Relaxed structures from a DFT study of Al on Ga's site in free-standing monolayer GaTe

They can include metastable forms and reference structures, such as a clean host or a free molecule. Learned potentials proposed many of the starting structures, and made any amorphous part.

A slab (AlGa71Te72, charge +2), relaxed in r2SCAN+rVV10:
144
Lattice="24.3866 0 0 -12.1933 21.1194 0 0 0 21" pbc="T T F"
Te 8.13 2.346 8.01
Te 12.193 2.344 8.02
Te 16.254 2.347 8.012
Te 4.078 2.354 8.046
Te -2.035 5.88 8.017
Te 2.035 5.878 8.014
Te 6.094 5.866 8.008
Te 10.156 5.858 8.044
Te 14.231 5.859 8.042
Te 18.292 5.868 8.008
Te -4.066 9.382 8.024
Te -0.001 9.38 8.028
Te 4.065 9.381 8.027
Te 8.123 9.386 8.049
Te 16.264 9.386 8.045
Te -6.101 12.911 8.027
Te 6.101 12.911 8.027
Te 10.16 12.917 8.023
Te 14.227 12.917 8.023
Te -8.124 16.425 8.011
Te -4.069 16.434 8.025
Te 4.068 16.433 8.022
Te 8.124 16.425 8.01
Te 12.194 16.42 8.022
Te -6.085 19.945 8.026
Te 6.084 19.943 8.03
Te -2.033 19.954 8.021
Te 2.031 19.953 8.019
Te 0.002 2.352 8.092
Te 20.31 2.355 8.053
Te 12.194 9.39 8.07
Te -2.039 12.905 8.059
Te 2.038 12.906 8.059
Te 0 16.439 8.052
Te -10.157 19.942 8.083
Te 10.16 19.941 8.089
Ga 4.092 0.003 9.282
Ga 8.136 0.01 9.286
Ga 12.192 0.001 9.285
Ga 16.247 0.009 9.286
Ga 20.296 0.001 9.282
Ga -2.047 3.548 9.281
Ga 2.054 3.546 9.282
Ga 6.122 3.531 9.287
Ga 10.16 3.501 9.285
Ga 14.224 3.503 9.285
Ga 18.262 3.535 9.287
Ga 0.002 7.035 9.287
Ga 4.071 7.034 9.286
Ga 8.115 7.029 9.283
Ga 12.194 7.025 9.28
Ga 16.27 7.032 9.284
Ga 20.314 7.038 9.286
Ga -2.035 10.544 9.284
Ga 2.033 10.544 9.283
Ga -6.086 10.567 9.284
Ga 6.085 10.567 9.283
Ga 10.15 10.578 9.281
Ga 14.239 10.578 9.282
Ga -8.128 14.087 9.286
Ga -4.08 14.093 9.284
Ga -0.001 14.087 9.28
Ga 4.079 14.094 9.283
Ga 8.129 14.087 9.286
Ga 12.194 14.078 9.287
Ga -6.101 17.599 9.287
Ga -2.045 17.617 9.284
Ga 2.045 17.616 9.284
Ga 6.101 17.595 9.286
Ga 10.156 17.567 9.285
Ga 14.234 17.571 9.285
Ga -12.189 21.116 9.33
Ga 4.103 0.01 11.717
Ga 8.139 0.01 11.712
Ga 12.192 0.001 11.713
Ga 16.244 0.01 11.712
Ga 20.284 0.007 11.718
Ga 6.126 3.533 11.713
Ga 10.16 3.501 11.714
Ga 14.223 3.504 11.713
Ga 18.258 3.537 11.713
Ga 2.068 3.554 11.716
Ga 22.325 3.555 11.717
Ga 0.002 7.037 11.713
Ga 4.074 7.036 11.711
Ga 8.115 7.029 11.715
Ga 12.194 7.025 11.719
Ga 16.269 7.033 11.715
Ga 20.313 7.04 11.712
Ga -2.035 10.544 11.716
Ga 2.033 10.545 11.716
Ga -6.086 10.567 11.714
Ga 6.086 10.567 11.714
Ga 10.15 10.577 11.718
Ga 14.239 10.577 11.717
Ga -8.127 14.085 11.712
Ga -4.079 14.093 11.716
Ga -0.001 14.087 11.719
Ga 4.078 14.093 11.715
Ga 8.128 14.084 11.712
Ga 12.194 14.073 11.714
Ga -6.101 17.598 11.714
Ga -2.045 17.616 11.715
Ga 2.044 17.616 11.715
Ga 6.1 17.594 11.713
Ga 10.156 17.552 11.717
Ga 14.232 17.555 11.716
Al -12.19 21.117 11.827
Te 0.002 2.388 12.939
Te 8.123 9.385 12.95
Te 12.194 9.39 12.929
Te -2.038 12.905 12.94
Te 2.038 12.906 12.94
Te 0 16.439 12.947
Te 10.128 19.924 12.947
Te 8.133 2.346 12.99
Te 12.192 2.343 12.978
Te 16.252 2.347 12.988
Te 4.082 2.357 12.961
Te 20.305 2.358 12.952
Te -2.037 5.885 12.985
Te 2.038 5.883 12.987
Te 6.095 5.868 12.992
Te 10.156 5.859 12.954
Te 14.231 5.86 12.957
Te 18.291 5.87 12.992
Te -4.066 9.383 12.975
Te 0 9.381 12.972
Te 4.066 9.382 12.972
Te 16.264 9.386 12.954
Te -6.1 12.909 12.973
Te 6.1 12.91 12.971
Te 10.159 12.915 12.977
Te 14.229 12.915 12.977
Te -8.121 16.42 12.992
Te -4.068 16.433 12.976
Te 4.067 16.433 12.978
Te 8.121 16.419 12.992
Te 12.194 16.414 12.987
Te -10.125 19.924 12.95
Te -6.08 19.945 12.976
Te 6.079 19.943 12.971
Te -2.031 19.954 12.978
Te 2.03 19.953 12.979

A slab (AlGa71Te72, charge +2), relaxed in r2SCAN+rVV10:
144
Lattice="24.3866 0 0 -12.1933 21.1194 0 0 0 21" pbc="T T F"
Te 4.073 2.334 8.034
Te 8.129 2.343 8.019
Te 12.193 2.345 8.027
Te 16.253 2.339 8.02
Te 2.041 5.87 8.044
Te 6.102 5.865 8.011
Te 10.161 5.866 8.01
Te 14.224 5.866 8.009
Te 18.282 5.869 8.024
Te -4.065 9.391 7.994
Te 0.001 9.395 7.998
Te 4.065 9.386 7.992
Te 8.126 9.378 8.002
Te 12.194 9.377 8.008
Te 16.26 9.382 7.994
Te -6.094 12.896 8.022
Te -2.032 12.897 8.016
Te 2.033 12.897 8.017
Te 6.093 12.896 8.03
Te 14.23 12.897 8.044
Te -8.129 16.431 8.023
Te -4.068 16.424 8.029
Te 0.002 16.422 8.037
Te 4.068 16.426 8.022
Te 8.128 16.431 8.024
Te 12.194 16.434 8.035
Te -10.168 19.949 7.995
Te -6.099 19.946 7.996
Te -2.035 19.948 8.019
Te 2.036 19.946 8.011
Te 6.097 19.943 7.994
Te 10.171 19.947 7.999
Te 0.004 2.316 8.065
Te 20.315 2.331 8.053
Te -2.035 5.873 8.058
Te 10.159 12.897 8.05
Ga 2.042 3.514 9.265
Ga 6.105 3.524 9.271
Ga 10.158 3.524 9.27
Ga 14.225 3.525 9.27
Ga 18.273 3.523 9.27
Ga 22.356 3.511 9.263
Ga 8.133 7.037 9.272
Ga 12.192 7.032 9.271
Ga 16.245 7.046 9.272
Ga 0.009 7.064 9.268
Ga 4.086 7.055 9.27
Ga 20.302 7.062 9.269
Ga -2.035 10.549 9.272
Ga 2.039 10.548 9.272
Ga 6.094 10.54 9.27
Ga 10.158 10.53 9.269
Ga 14.23 10.533 9.269
Ga 18.287 10.544 9.271
Ga -8.118 14.082 9.267
Ga -4.061 14.072 9.269
Ga 0 14.066 9.269
Ga 4.058 14.077 9.269
Ga 8.118 14.084 9.267
Ga 12.197 14.084 9.268
Ga -10.155 17.619 9.27
Ga -6.098 17.612 9.271
Ga -2.035 17.603 9.269
Ga 2.039 17.605 9.271
Ga 6.095 17.609 9.274
Ga 10.156 17.615 9.27
Ga -8.135 21.093 9.27
Ga -4.075 21.114 9.271
Ga 0.004 21.114 9.27
Ga 4.072 21.108 9.273
Ga 8.133 21.081 9.27
Ga 12.196 21.076 9.332
Ga 2.058 3.521 11.704
Ga 6.109 3.527 11.702
Ga 10.159 3.524 11.702
Ga 14.225 3.525 11.702
Ga 18.27 3.525 11.704
Ga 22.341 3.519 11.705
Ga 8.133 7.038 11.699
Ga 12.192 7.032 11.699
Ga 16.244 7.047 11.699
Ga 0.009 7.066 11.702
Ga 4.089 7.057 11.699
Ga 20.301 7.064 11.701
Ga -2.035 10.55 11.698
Ga 2.039 10.548 11.698
Ga 6.094 10.54 11.699
Ga 10.158 10.53 11.701
Ga 14.23 10.532 11.7
Ga 18.287 10.544 11.698
Ga -8.116 14.08 11.701
Ga -4.061 14.072 11.701
Ga 0 14.066 11.702
Ga 4.058 14.077 11.702
Ga 8.117 14.081 11.703
Ga 12.197 14.08 11.706
Ga -10.156 17.602 11.699
Ga -6.097 17.611 11.699
Ga -2.035 17.602 11.702
Ga 2.038 17.604 11.702
Ga 6.093 17.609 11.701
Ga 10.158 17.597 11.7
Ga -8.12 21.103 11.698
Ga -4.071 21.115 11.699
Ga 0.004 21.114 11.701
Ga 4.069 21.109 11.7
Ga 8.116 21.09 11.7
Al 12.197 21.082 11.809
Te 4.078 2.336 12.946
Te 12.193 2.345 12.945
Te 20.311 2.334 12.927
Te 0.004 2.359 12.94
Te -2.037 5.878 12.915
Te 2.043 5.875 12.928
Te 18.281 5.871 12.949
Te -6.093 12.895 12.947
Te 6.092 12.895 12.941
Te 10.158 12.895 12.922
Te 14.231 12.895 12.927
Te -8.126 16.425 12.949
Te -4.068 16.424 12.943
Te 0.002 16.422 12.935
Te 12.195 16.428 12.947
Te 8.131 2.342 12.954
Te 16.251 2.339 12.954
Te 6.103 5.868 12.962
Te 10.161 5.866 12.961
Te 14.224 5.867 12.962
Te -4.066 9.393 12.976
Te 0.001 9.396 12.972
Te 4.065 9.387 12.978
Te 8.126 9.379 12.968
Te 12.195 9.377 12.962
Te 16.26 9.382 12.975
Te -2.032 12.897 12.954
Te 2.032 12.896 12.953
Te 4.067 16.425 12.951
Te 8.125 16.426 12.951
Te -10.132 19.928 13.008
Te -6.094 19.946 12.976
Te -2.034 19.948 12.952
Te 2.035 19.946 12.962
Te 6.091 19.943 12.984
Te 10.135 19.926 13.003

A slab (AlGa71Te72, charge +1, net moment 1 μB), relaxed in r2SCAN+rVV10:
144
Lattice="24.3866 0 0 -12.1933 21.1194 0 0 0 21" pbc="T T F"
Te 8.13 2.347 8.018
Te 12.193 2.345 8.026
Te 16.256 2.347 8.018
Te 4.073 2.352 8.042
Te 20.314 2.353 8.043
Te -2.034 5.875 8.024
Te 2.034 5.875 8.023
Te 6.096 5.868 8.018
Te 10.159 5.865 8.036
Te 14.228 5.866 8.036
Te 18.29 5.869 8.019
Te -4.066 9.386 8.024
Te 0 9.385 8.026
Te 4.066 9.386 8.025
Te 8.127 9.388 8.032
Te 12.194 9.39 8.039
Te 16.26 9.388 8.031
Te -6.098 12.908 8.023
Te -2.036 12.906 8.04
Te 2.035 12.906 8.041
Te 6.099 12.908 8.024
Te 10.161 12.909 8.019
Te 14.227 12.908 8.019
Te -8.123 16.422 8.025
Te -4.065 16.429 8.024
Te 0 16.432 8.038
Te 4.065 16.429 8.024
Te 8.123 16.423 8.022
Te 12.194 16.419 8.04
Te -6.088 19.945 8.028
Te -2.032 19.949 8.021
Te 2.032 19.949 8.021
Te 6.088 19.945 8.026
Te 0 2.348 8.07
Te -10.162 19.947 8.072
Te 10.162 19.947 8.07
Ga -0.001 0.001 9.336
Ga 4.084 0.002 9.284
Ga 8.137 0.005 9.286
Ga 12.193 -0.001 9.284
Ga 16.25 0.005 9.286
Ga 20.303 0.001 9.283
Ga -2.042 3.538 9.284
Ga 2.043 3.537 9.283
Ga 6.114 3.529 9.288
Ga 10.161 3.514 9.284
Ga 14.226 3.514 9.284
Ga 18.273 3.53 9.288
Ga 0 7.042 9.287
Ga 4.07 7.042 9.286
Ga 8.123 7.04 9.284
Ga 12.194 7.039 9.282
Ga 16.263 7.041 9.284
Ga 20.316 7.043 9.286
Ga -6.094 10.563 9.284
Ga -2.034 10.553 9.285
Ga 2.034 10.553 9.284
Ga 6.094 10.563 9.284
Ga 10.157 10.567 9.284
Ga 14.231 10.567 9.284
Ga -4.072 14.084 9.285
Ga -0.001 14.083 9.283
Ga 4.072 14.085 9.284
Ga 8.131 14.076 9.286
Ga 12.194 14.065 9.288
Ga 16.257 14.075 9.286
Ga -10.152 17.584 9.285
Ga -6.094 17.598 9.287
Ga -2.038 17.607 9.285
Ga 2.037 17.608 9.284
Ga 6.095 17.599 9.287
Ga 10.153 17.584 9.283
Ga 4.097 0.011 11.716
Ga 8.14 0.006 11.712
Ga 12.193 -0.001 11.712
Ga 16.247 0.006 11.712
Ga 20.288 0.01 11.715
Ga 2.058 3.545 11.715
Ga 6.117 3.532 11.714
Ga 10.162 3.514 11.712
Ga 14.225 3.514 11.712
Ga 18.269 3.532 11.714
Ga 22.33 3.544 11.716
Ga 0 7.043 11.713
Ga 4.072 7.044 11.712
Ga 8.124 7.041 11.713
Ga 12.194 7.039 11.713
Ga 16.263 7.041 11.713
Ga 20.314 7.045 11.712
Ga -6.094 10.563 11.712
Ga -2.034 10.554 11.713
Ga 2.034 10.553 11.713
Ga 6.094 10.563 11.712
Ga 10.157 10.566 11.713
Ga 14.231 10.566 11.713
Ga -4.072 14.084 11.713
Ga -0.001 14.083 11.713
Ga 4.072 14.085 11.713
Ga 8.13 14.074 11.712
Ga 12.194 14.061 11.714
Ga 16.258 14.072 11.712
Ga -6.093 17.598 11.714
Ga -2.037 17.607 11.713
Ga 2.037 17.607 11.712
Ga 6.094 17.599 11.713
Ga 10.153 17.567 11.715
Ga 14.233 17.566 11.716
Al -0.001 0.001 11.826
Te 8.133 2.347 12.982
Te 12.193 2.345 12.971
Te 16.253 2.347 12.982
Te 0.001 2.385 12.961
Te 4.078 2.356 12.967
Te 20.309 2.355 12.967
Te -2.037 5.881 12.978
Te 2.037 5.88 12.979
Te 6.098 5.871 12.982
Te 10.16 5.866 12.961
Te 14.228 5.866 12.961
Te 18.289 5.871 12.982
Te -4.066 9.388 12.974
Te 0 9.387 12.972
Te 4.066 9.387 12.973
Te 8.127 9.388 12.965
Te 12.194 9.39 12.957
Te 16.26 9.388 12.966
Te -6.097 12.906 12.975
Te -2.035 12.906 12.957
Te 2.035 12.906 12.956
Te 6.098 12.907 12.973
Te 10.159 12.906 12.981
Te 14.228 12.906 12.981
Te -8.12 16.417 12.979
Te -4.064 16.428 12.975
Te 0 16.432 12.96
Te 4.064 16.429 12.974
Te 8.121 16.418 12.979
Te 12.193 16.413 12.969
Te -10.129 19.929 12.961
Te -6.082 19.945 12.975
Te -2.03 19.949 12.977
Te 2.03 19.949 12.977
Te 6.083 19.945 12.976
Te 10.128 19.929 12.961

A slab (AlGa71Te72, charge +1, net moment 1 μB), relaxed in r2SCAN+rVV10:
144
Lattice="24.3866 0 0 -12.1933 21.1194 0 0 0 21" pbc="T T F"
Te 0 2.327 8.047
Te 4.072 2.341 8.03
Te 8.131 2.346 8.012
Te 12.193 2.349 8.021
Te 16.256 2.346 8.014
Te 20.316 2.341 8.031
Te -2.037 5.869 8.044
Te 2.038 5.869 8.044
Te 6.103 5.866 8.014
Te 10.161 5.865 8.009
Te 14.225 5.865 8.008
Te 18.284 5.866 8.014
Te -4.065 9.39 8.007
Te 0 9.394 8.015
Te 4.066 9.389 8.007
Te 8.126 9.382 8.01
Te 12.193 9.379 8.019
Te 16.261 9.382 8.01
Te -6.092 12.903 8.016
Te -2.033 12.904 8.011
Te 2.033 12.904 8.012
Te 6.094 12.903 8.014
Te 10.157 12.902 8.037
Te 14.229 12.902 8.04
Te -8.126 16.429 8.023
Te -4.066 16.424 8.017
Te 0 16.423 8.029
Te 4.067 16.424 8.019
Te 8.126 16.428 8.017
Te 12.193 16.431 8.035
Te -6.096 19.946 8.009
Te -2.035 19.947 8.023
Te 2.034 19.947 8.026
Te 6.097 19.945 8.009
Te 10.169 19.95 8.012
Te -10.169 19.951 8.016
Ga 8.123 0.003 9.275
Ga 12.192 0.003 9.273
Ga 16.265 0.002 9.274
Ga 2.036 3.511 9.269
Ga 6.107 3.523 9.276
Ga 10.159 3.523 9.274
Ga 14.227 3.524 9.274
Ga 18.281 3.523 9.275
Ga 22.352 3.512 9.27
Ga 8.135 7.038 9.275
Ga 12.193 7.029 9.274
Ga 16.252 7.038 9.274
Ga 0.001 7.055 9.272
Ga 4.083 7.051 9.273
Ga 20.304 7.051 9.273
Ga 10.157 10.544 9.273
Ga 14.229 10.543 9.273
Ga -2.037 10.562 9.274
Ga 2.038 10.561 9.274
Ga 6.098 10.556 9.274
Ga 18.29 10.555 9.274
Ga -8.116 14.082 9.272
Ga -4.06 14.078 9.274
Ga 0 14.069 9.273
Ga 4.063 14.076 9.274
Ga 8.117 14.082 9.273
Ga 12.192 14.08 9.273
Ga -10.153 17.611 9.273
Ga -6.091 17.605 9.275
Ga -2.037 17.599 9.273
Ga 2.036 17.597 9.273
Ga 6.095 17.604 9.276
Ga 10.151 17.61 9.272
Ga -8.131 21.105 9.273
Ga 8.132 21.103 9.272
Ga 12.191 21.097 9.334
Ga 8.126 0.003 11.701
Ga 12.192 0.003 11.702
Ga 16.262 0.002 11.702
Ga 2.051 3.519 11.703
Ga 6.111 3.525 11.703
Ga 10.159 3.524 11.702
Ga 14.226 3.524 11.702
Ga 18.277 3.525 11.703
Ga 22.336 3.519 11.704
Ga 8.136 7.039 11.701
Ga 12.193 7.029 11.701
Ga 16.251 7.038 11.7
Ga 0 7.056 11.704
Ga 4.085 7.053 11.701
Ga 20.302 7.053 11.701
Ga 10.157 10.544 11.702
Ga 14.229 10.542 11.702
Ga -2.037 10.562 11.701
Ga 2.038 10.561 11.7
Ga 6.098 10.556 11.7
Ga 18.29 10.555 11.7
Ga -8.115 14.079 11.703
Ga -4.06 14.077 11.701
Ga 0 14.069 11.701
Ga 4.063 14.076 11.701
Ga 8.116 14.08 11.702
Ga 12.192 14.077 11.706
Ga -10.155 17.593 11.701
Ga -6.091 17.605 11.702
Ga -2.036 17.598 11.702
Ga 2.036 17.597 11.703
Ga 6.094 17.603 11.702
Ga 10.152 17.593 11.701
Ga -8.115 21.115 11.701
Ga 8.117 21.113 11.701
Al 12.192 21.101 11.811
Te -2.04 5.873 12.934
Te 2.041 5.873 12.934
Te 10.155 12.9 12.941
Te 14.23 12.9 12.938
Te 0 16.422 12.947
Te 2.033 19.947 12.95
Te 4.076 2.344 12.955
Te 8.133 2.346 12.966
Te 12.193 2.349 12.955
Te 16.254 2.346 12.964
Te 20.311 2.343 12.954
Te 0.001 2.367 12.96
Te 6.104 5.868 12.964
Te 10.162 5.866 12.967
Te 14.225 5.866 12.967
Te 18.283 5.868 12.963
Te -4.066 9.391 12.968
Te 0 9.395 12.961
Te 4.067 9.391 12.968
Te 8.126 9.382 12.965
Te 12.193 9.379 12.956
Te 16.261 9.382 12.965
Te -6.091 12.901 12.959
Te -2.032 12.904 12.965
Te 2.033 12.904 12.963
Te 6.093 12.901 12.961
Te -8.123 16.424 12.956
Te -4.065 16.424 12.96
Te 4.066 16.423 12.958
Te 8.124 16.423 12.961
Te 12.192 16.426 12.95
Te -10.134 19.931 12.99
Te -6.09 19.946 12.971
Te -2.034 19.947 12.953
Te 6.092 19.945 12.971
Te 10.133 19.93 12.993

A slab (AlGa71Te72), relaxed in r2SCAN+rVV10:
144
Lattice="24.3866 0 0 -12.1933 21.1194 0 0 0 21" pbc="T T F"
Te -0.001 2.335 8.013
Te 4.063 2.344 8.022
Te 8.128 2.346 8.015
Te 12.193 2.347 8.014
Te 16.258 2.347 8.014
Te 20.323 2.347 8.017
Te -2.033 5.865 8.015
Te 2.032 5.865 8.017
Te 6.097 5.865 8.014
Te 10.161 5.866 8.013
Te 14.225 5.867 8.013
Te 18.29 5.866 8.014
Te -4.064 9.386 8.013
Te 0 9.386 8.014
Te 4.064 9.386 8.012
Te 8.129 9.386 8.013
Te 12.194 9.387 8.013
Te 16.258 9.387 8.014
Te -6.096 12.907 8.013
Te -2.032 12.906 8.013
Te 2.032 12.906 8.013
Te 6.097 12.907 8.012
Te 10.162 12.907 8.013
Te 14.226 12.907 8.013
Te -8.131 16.428 8.018
Te -4.065 16.426 8.014
Te 0 16.427 8.013
Te 4.064 16.427 8.013
Te 8.129 16.427 8.015
Te 12.194 16.428 8.019
Te -6.099 19.947 8.017
Te -2.033 19.946 8.014
Te 2.032 19.946 8.013
Te 6.098 19.948 8.016
Te -10.173 19.953 8.013
Te 10.172 19.954 8.016
Ga -0.001 0.004 9.335
Ga 8.127 -0.001 9.273
Ga 12.193 0 9.272
Ga 16.257 0 9.272
Ga -2.025 3.516 9.27
Ga 2.023 3.514 9.269
Ga 6.096 3.519 9.275
Ga 10.161 3.52 9.272
Ga 14.225 3.52 9.272
Ga 18.29 3.519 9.273
Ga -4.064 7.04 9.272
Ga -0.001 7.04 9.273
Ga 4.066 7.04 9.272
Ga 8.129 7.04 9.272
Ga 12.193 7.04 9.272
Ga 16.258 7.04 9.272
Ga -6.096 10.56 9.272
Ga -2.032 10.56 9.272
Ga 2.032 10.559 9.272
Ga 6.096 10.56 9.271
Ga 10.162 10.56 9.272
Ga 14.225 10.56 9.272
Ga -8.128 14.081 9.273
Ga -4.064 14.08 9.272
Ga 0 14.08 9.272
Ga 4.065 14.08 9.272
Ga 8.129 14.079 9.272
Ga 12.194 14.08 9.273
Ga -10.162 17.613 9.272
Ga -6.097 17.599 9.273
Ga -2.032 17.599 9.272
Ga 2.032 17.6 9.272
Ga 6.096 17.601 9.272
Ga 10.16 17.61 9.269
Ga -8.142 21.11 9.271
Ga 8.137 21.115 9.27
Ga 4.075 0.006 11.698
Ga 8.133 0.001 11.699
Ga 12.194 0 11.698
Ga 16.255 0 11.698
Ga 20.318 0.006 11.697
Ga -2.035 3.523 11.697
Ga 2.038 3.523 11.697
Ga 6.101 3.523 11.701
Ga 10.162 3.521 11.698
Ga 14.225 3.521 11.698
Ga 18.286 3.522 11.699
Ga -4.066 7.042 11.698
Ga -0.001 7.039 11.698
Ga 4.067 7.043 11.697
Ga 8.13 7.04 11.698
Ga 12.194 7.041 11.698
Ga 16.257 7.04 11.698
Ga -6.097 10.56 11.698
Ga -2.032 10.56 11.698
Ga 2.032 10.56 11.698
Ga 6.096 10.56 11.697
Ga 10.161 10.56 11.698
Ga 14.226 10.559 11.698
Ga -8.128 14.077 11.698
Ga -4.064 14.079 11.699
Ga 0 14.08 11.698
Ga 4.065 14.08 11.698
Ga 8.128 14.077 11.698
Ga 12.194 14.077 11.699
Ga -6.096 17.599 11.699
Ga -2.032 17.599 11.698
Ga 2.032 17.6 11.698
Ga 6.096 17.599 11.698
Ga 10.161 17.595 11.695
Ga 14.226 17.593 11.699
Al -12.192 21.115 11.809
Te 4.067 2.35 12.961
Te 8.132 2.347 12.96
Te 12.194 2.347 12.957
Te 16.256 2.347 12.959
Te 20.319 2.35 12.96
Te 0 2.37 12.985
Te -2.035 5.868 12.957
Te 2.035 5.869 12.956
Te 6.098 5.869 12.959
Te 10.162 5.867 12.957
Te 14.225 5.867 12.957
Te 18.289 5.868 12.958
Te -4.065 9.388 12.958
Te 0 9.386 12.957
Te 4.065 9.388 12.958
Te 8.129 9.387 12.956
Te 12.193 9.387 12.957
Te 16.258 9.386 12.957
Te -6.096 12.905 12.958
Te -2.032 12.907 12.957
Te 2.032 12.906 12.956
Te 6.096 12.905 12.957
Te 10.161 12.905 12.958
Te 14.227 12.905 12.959
Te -8.127 16.423 12.958
Te -4.063 16.426 12.958
Te 0 16.426 12.957
Te 4.064 16.427 12.957
Te 8.129 16.423 12.955
Te 12.192 16.424 12.957
Te -10.136 19.934 12.988
Te -6.091 19.947 12.959
Te -2.03 19.946 12.958
Te 2.031 19.946 12.958
Te 6.095 19.948 12.955
Te 10.138 19.932 12.987

A slab (AlGa71Te72), relaxed in HSE06:
144
Lattice="24.5458 0 0 -12.2729 21.2573 0 0 0 21" pbc="T T F"
Te 0 2.349 8.01
Te 4.09 2.361 8.015
Te 8.181 2.362 8.012
Te 12.273 2.362 8.012
Te 16.364 2.362 8.012
Te 20.456 2.361 8.015
Te -2.045 5.903 8.014
Te 2.045 5.903 8.014
Te 6.136 5.904 8.012
Te 10.227 5.905 8.012
Te 14.318 5.905 8.012
Te 18.41 5.904 8.012
Te -4.091 9.448 8.012
Te 0 9.448 8.012
Te 4.091 9.447 8.012
Te 8.182 9.448 8.012
Te 12.273 9.448 8.012
Te 16.364 9.448 8.012
Te -6.136 12.991 8.012
Te -2.046 12.991 8.013
Te 2.046 12.991 8.013
Te 6.136 12.991 8.012
Te 10.228 12.991 8.012
Te 14.318 12.991 8.012
Te -8.184 16.534 8.013
Te -4.091 16.533 8.012
Te 0 16.534 8.013
Te 4.091 16.534 8.012
Te 8.183 16.535 8.014
Te 12.273 16.535 8.015
Te -10.24 20.083 8.01
Te -6.138 20.077 8.013
Te -2.046 20.076 8.012
Te 2.046 20.076 8.012
Te 6.138 20.077 8.014
Te 10.239 20.083 8.012
Ga -0.001 0.001 9.322
Ga 8.181 0 9.263
Ga 12.273 0 9.263
Ga 16.364 0 9.263
Ga -2.036 3.537 9.259
Ga 2.036 3.537 9.258
Ga 6.135 3.542 9.263
Ga 10.227 3.543 9.263
Ga 14.319 3.543 9.263
Ga 18.41 3.542 9.263
Ga -4.091 7.085 9.263
Ga 0 7.085 9.263
Ga 4.091 7.085 9.263
Ga 8.182 7.085 9.263
Ga 12.273 7.086 9.263
Ga 16.364 7.086 9.263
Ga -6.136 10.629 9.263
Ga -2.046 10.628 9.264
Ga 2.045 10.628 9.264
Ga 6.136 10.629 9.264
Ga 10.228 10.629 9.263
Ga 14.318 10.629 9.263
Ga -8.182 14.172 9.263
Ga -4.091 14.172 9.264
Ga 0 14.172 9.264
Ga 4.091 14.172 9.264
Ga 8.182 14.172 9.263
Ga 12.273 14.172 9.264
Ga -10.228 17.726 9.258
Ga -6.137 17.715 9.262
Ga -2.046 17.715 9.264
Ga 2.046 17.715 9.264
Ga 6.137 17.715 9.263
Ga 10.227 17.725 9.259
Ga -8.193 21.251 9.258
Ga 8.192 21.252 9.26
Ga 4.096 0.005 11.711
Ga 8.184 0.001 11.714
Ga 12.273 0 11.715
Ga 16.362 0.001 11.714
Ga 20.451 0.005 11.712
Ga 2.051 3.544 11.711
Ga 6.14 3.545 11.715
Ga 10.228 3.543 11.715
Ga 14.318 3.543 11.715
Ga 18.406 3.545 11.715
Ga 22.496 3.543 11.711
Ga -4.092 7.087 11.715
Ga 0 7.086 11.715
Ga 4.092 7.087 11.715
Ga 8.182 7.086 11.715
Ga 12.273 7.086 11.715
Ga 16.364 7.086 11.715
Ga -6.136 10.629 11.715
Ga -2.045 10.629 11.716
Ga 2.045 10.628 11.716
Ga 6.136 10.629 11.715
Ga 10.228 10.629 11.715
Ga 14.319 10.628 11.715
Ga -8.182 14.17 11.715
Ga -4.091 14.172 11.716
Ga 0 14.172 11.716
Ga 4.091 14.172 11.716
Ga 8.182 14.17 11.715
Ga 12.273 14.169 11.715
Ga -6.136 17.714 11.714
Ga -2.046 17.714 11.715
Ga 2.046 17.715 11.716
Ga 6.136 17.714 11.715
Ga 10.23 17.71 11.712
Ga 14.317 17.709 11.711
Al 0 -0.001 11.816
Te 0.001 2.38 12.988
Te 4.094 2.363 12.968
Te 8.183 2.362 12.967
Te 12.273 2.362 12.966
Te 16.363 2.362 12.968
Te 20.453 2.364 12.968
Te -2.047 5.904 12.965
Te 2.047 5.905 12.965
Te 6.137 5.906 12.968
Te 10.228 5.905 12.966
Te 14.318 5.905 12.966
Te 18.409 5.906 12.967
Te -4.091 9.448 12.967
Te 0 9.447 12.967
Te 4.091 9.448 12.968
Te 8.182 9.448 12.967
Te 12.273 9.448 12.967
Te 16.364 9.448 12.967
Te -6.136 12.99 12.967
Te -2.045 12.991 12.967
Te 2.046 12.99 12.967
Te 6.136 12.99 12.967
Te 10.227 12.99 12.968
Te 14.319 12.99 12.968
Te -8.182 16.532 12.965
Te -4.091 16.534 12.967
Te 0 16.534 12.967
Te 4.091 16.534 12.968
Te 8.183 16.532 12.965
Te 12.273 16.531 12.967
Te -10.21 20.067 12.988
Te -6.135 20.078 12.965
Te -2.045 20.077 12.967
Te 2.045 20.077 12.967
Te 6.136 20.078 12.965
Te 10.211 20.067 12.99
